Relaxed structures: I4/mmm In(001) on P4/mmm NbRu(101)

4 cells of In(001) on 3 of NbRu(101), with [110] along [10-1]; the film is strained by −2.5% and −2.5% in the plane and +5.6% along its normal. The learned potential PET-MAD placed the film on the substrate, for up to three pairs of terminations. DFT then relaxed up to 6 Å on each side of the interface, with the rest of the substrate held and the rest of the film rigid, and the same atoms of each slab alone.

The interface (In20Nb18Ru18), relaxed in r2SCAN+rVV10:
56
Lattice="0 4.559 0 -9.1159 0 0 0 0 38.4" pbc="T T F"
Nb -6.076 3.106 7.357
Nb -3.038 3.106 7.357
Nb 0.001 3.106 7.357
Ru -7.59 0.832 7.59
Ru -4.551 0.832 7.59
Ru -1.513 0.832 7.59
Ru -7.598 3.11 9.573
Ru -4.559 3.11 9.573
Ru -1.52 3.11 9.573
Nb -9.114 0.823 9.661
Nb -6.075 0.823 9.661
Nb -3.036 0.823 9.661
Ru -7.597 0.763 11.905
Ru -4.558 0.763 11.905
Ru -1.519 0.763 11.905
Nb -6.077 3.042 11.905
Nb -3.039 3.042 11.905
Nb 0 3.042 11.905
Ru -4.56 3.039 13.996
Ru -1.508 3.041 13.996
Ru -7.593 3.057 13.997
Nb -6.074 0.716 14.306
Nb -3.038 0.689 14.26
Nb -0.001 0.718 14.308
Nb -9.083 2.501 16.314
Nb -6.084 2.501 16.312
Nb -3.024 2.454 16.278
Ru -4.523 0.128 16.579
Ru -1.532 0.129 16.583
Ru -7.588 0.152 16.615
Ru -4.528 2.409 18.549
Ru -1.524 2.412 18.552
Nb -3.027 0.076 18.743
Nb -6.045 0.255 18.68
Nb -0.009 0.257 18.692
Ru -7.583 2.459 18.652
In -3.016 1.91 20.946
In -0.296 3.031 20.963
In -5.715 3.064 20.964
In -7.56 0.785 21.249
In -3.177 4.218 23.022
In -5.335 1.784 23.675
In -1.082 1.834 23.657
In -7.796 3.974 23.819
In -7.76 1.798 26.052
In -3.202 1.798 26.052
In -5.481 4.078 26.052
In -0.923 4.078 26.052
In -5.482 1.792 28.497
In -0.924 1.792 28.497
In -7.761 4.072 28.497
In -3.203 4.072 28.497
In -7.761 1.796 30.945
In -3.203 1.796 30.945
In -5.482 4.075 30.945
In -0.924 4.075 30.945

The strained slab of I4/mmm In(001) alone (In20), relaxed in r2SCAN+rVV10:
20
Lattice="0 4.559 0 -9.1159 0 0 0 0 23.04" pbc="T T F"
In -7.698 1.857 6.629
In -3.14 1.857 6.629
In -5.419 4.136 6.629
In -0.861 4.136 6.629
In -5.419 1.856 9.076
In -0.861 1.856 9.076
In -7.698 4.135 9.076
In -3.14 4.135 9.076
In -7.696 1.857 11.518
In -3.138 1.857 11.518
In -5.417 4.137 11.518
In -0.859 4.137 11.518
In -5.418 1.851 13.963
In -0.86 1.851 13.963
In -7.697 4.131 13.963
In -3.139 4.131 13.963
In -7.697 1.855 16.411
In -3.139 1.855 16.411
In -5.418 4.135 16.411
In -0.86 4.135 16.411
